Relaxed structures from a DFT study of rutile TiO2 with 1 Ge for Ti in 8 formula units; (110) film at -2% biaxial strain

They can include metastable forms, forms that only their symmetry keeps from distorting, and reference structures, such as a clean host or a free molecule. Many lattices were held, and may come from another functional. Learned potentials proposed many of the starting structures, and made any amorphous part.

A crystal, started in the rutile structure (GeTi7O16), loosely relaxed in PBEsol while clamped as a (110) film:
{"group": "Imm2", "cell": {"a": 6.326, "b": 11.51, "c": 6.537}, "sites": [["Ge", "2a", 0, 0, 0.5013], ["O", "4c", 0.1973, 0, 0.9973], ["O", "4c", 0.2006, 0.5, 0.9984], ["O", "4d", 0, 0.121, 0.3046], ["O", "4d", 0, 0.1213, 0.6932], ["O", "4d", 0, 0.3725, 0.3011], ["O", "4d", 0, 0.3761, 0.6949], ["O", "8e", 0.1962, 0.2499, 0.9962], ["Ti", "2b", 0, 0.5, 0.4822], ["Ti", "4d", 0, 0.1242, 0.0156], ["Ti", "4d", 0, 0.2502, 0.5178], ["Ti", "4d", 0, 0.3747, 0.0005]]}

A crystal, started in the rutile structure (GeTi7O16), relaxed in PBEsol while clamped as a (110) film:
{"group": "C2/m", "cell": {"a": 13.255, "b": 6.326, "c": 6.576, "beta": 119.73}, "sites": [["Ge", "2b", 0, 0.5, 0], ["O", "4g", 0, 0.2003, 0], ["O", "4h", 0, 0.3031, 0.5], ["O", "4i", 0.1197, 0.5, 0.3156], ["O", "4i", 0.1221, 0.5, 0.931], ["O", "4i", 0.1231, 0, 0.423], ["O", "4i", 0.1274, 0, 0.8191], ["O", "8j", 0.2499, 0.304, 0.7496], ["Ti", "2c", 0, 0, 0.5], ["Ti", "4i", 0.1242, 0.5, 0.6492], ["Ti", "4i", 0.1251, 0, 0.102], ["Ti", "4i", 0.25, 0.5, 0.2812]]}

A crystal, started in the rutile structure (GeTi7O16), relaxed in r2SCAN+rVV10 while clamped as a (110) film:
{"group": "C2/m", "cell": {"a": 13.268, "b": 6.316, "c": 6.548, "beta": 119.54}, "sites": [["Ge", "2b", 0, 0.5, 0], ["O", "4g", 0, 0.201, 0], ["O", "4h", 0, 0.3029, 0.5], ["O", "4i", 0.1196, 0.5, 0.3156], ["O", "4i", 0.1215, 0.5, 0.9302], ["O", "4i", 0.1238, 0, 0.4236], ["O", "4i", 0.1271, 0, 0.8197], ["O", "8j", 0.2498, 0.3039, 0.7498], ["Ti", "2c", 0, 0, 0.5], ["Ti", "4i", 0.1242, 0.5, 0.6465], ["Ti", "4i", 0.1249, 0, 0.1048], ["Ti", "4i", 0.2495, 0.5, 0.278]]}

A crystal, started in the rutile structure (GeTi7O16), relaxed in LDA while clamped as a (110) film:
{"group": "C2/m", "cell": {"a": 13.146, "b": 6.276, "c": 6.495, "beta": 119.6}, "sites": [["Ge", "2b", 0, 0.5, 0], ["O", "4g", 0, 0.201, 0], ["O", "4h", 0, 0.3026, 0.5], ["O", "4i", 0.1196, 0.5, 0.3172], ["O", "4i", 0.1223, 0.5, 0.9307], ["O", "4i", 0.1232, 0, 0.422], ["O", "4i", 0.1277, 0, 0.8199], ["O", "8j", 0.25, 0.1965, 0.2509], ["Ti", "2c", 0, 0, 0.5], ["Ti", "4i", 0.1244, 0.5, 0.6449], ["Ti", "4i", 0.125, 0, 0.1057], ["Ti", "4i", 0.2499, 0.5, 0.2779]]}
